Relaxed point defects in SrNbO3 (Pnma)

Each is one defect in a periodic cell, named by the atoms that it adds and removes. Nearby atoms may have rearranged, and its site needn't be the most stable one. Unless it was free, the lattice is the bulk crystal's, which may come from another functional.

One interstitial Li atom (LiNb16O48Sr16, net moment 0.3 μB), relaxed in r2SCAN with the lattice free:
81
Lattice="0.0035 0 11.4113 5.7033 -8.1026 -5.7039 22.82 -16.2052 0.0069" pbc="T T T"
Nb 5.701 -8.083 -5.679
Sr 8.576 -10.128 -5.615
O 24.083 -20.11 -4.118
O 18.383 -16.384 -4.127
O 12.688 -12.012 -4.142
O 6.975 -8.234 -4.112
Sr 11.304 -10.128 -2.9
O 20.198 -18.231 -2.775
O 8.655 -10.128 -2.741
Sr 23.163 -18.231 -2.477
O 24.413 -20.245 -1.257
O 18.71 -16.199 -1.29
O 12.972 -12.217 -1.3
O 7.295 -8.065 -1.274
O 11.314 -10.128 -0.195
Sr 13.873 -10.128 -0.232
Sr 25.725 -22.286 -0.033
O 22.731 -18.231 -0.042
Nb 17.126 -16.2 -0.012
Sr 14.315 -14.176 -0.036
Nb 5.718 -8.089 -0.021
O 17.188 -14.178 0.127
O 5.778 -6.078 0.123
O 15.503 -12.048 1.219
O 21.23 -16.21 1.271
O 9.822 -8.13 1.268
O 4.132 -4.021 1.269
O 24.092 -20.125 1.599
O 18.395 -16.346 1.565
O 12.68 -11.975 1.577
O 6.97 -8.249 1.582
O 19.871 -14.175 2.735
O 8.461 -6.081 2.731
Nb 19.968 -16.189 2.834
Sr 17.176 -14.185 2.825
Nb 14.275 -12.15 2.844
Nb 8.576 -8.087 2.844
Sr 5.766 -6.071 2.822
Nb 25.674 -20.27 2.854
Sr 22.763 -18.231 2.882
Sr 11.344 -10.128 2.891
O 20.051 -18.231 2.955
O 8.666 -10.128 2.975
O 21.563 -16.047 4.104
O 15.856 -12.315 4.121
O 10.149 -7.946 4.117
O 4.421 -4.226 4.12
O 24.411 -20.293 4.436
O 18.679 -16.142 4.407
O 13.006 -12.159 4.413
O 7.3 -8.113 4.443
O 22.728 -18.231 5.593
O 11.331 -10.128 5.571
Sr 25.72 -22.29 5.669
Nb 17.093 -16.186 5.7
Sr 14.31 -14.171 5.665
Nb 11.422 -12.158 5.692
Nb 17.115 -12.173 5.736
Sr 14.247 -10.128 5.719
Nb 5.683 -4.07 5.697
Sr 2.812 -2.025 5.716
O 17.197 -14.181 5.845
O 5.787 -6.075 5.842
O 21.21 -16.31 6.927
O 15.527 -12.149 6.975
O 9.839 -8.132 6.977
O 4.119 -4.023 6.972
Li 21.452 -18.231 7.083
O 19.881 -14.196 8.419
O 8.471 -6.06 8.416
Sr 17.179 -14.187 8.525
Nb 14.264 -12.17 8.538
Sr 5.769 -6.069 8.521
Nb 2.873 -4.066 8.548
Nb 19.982 -16.208 8.551
Nb 8.56 -8.088 8.555
O 21.563 -16.044 9.828
O 15.86 -12.312 9.808
O 10.128 -7.928 9.827
O 4.446 -4.207 9.821
Nb 17.132 -12.167 11.394
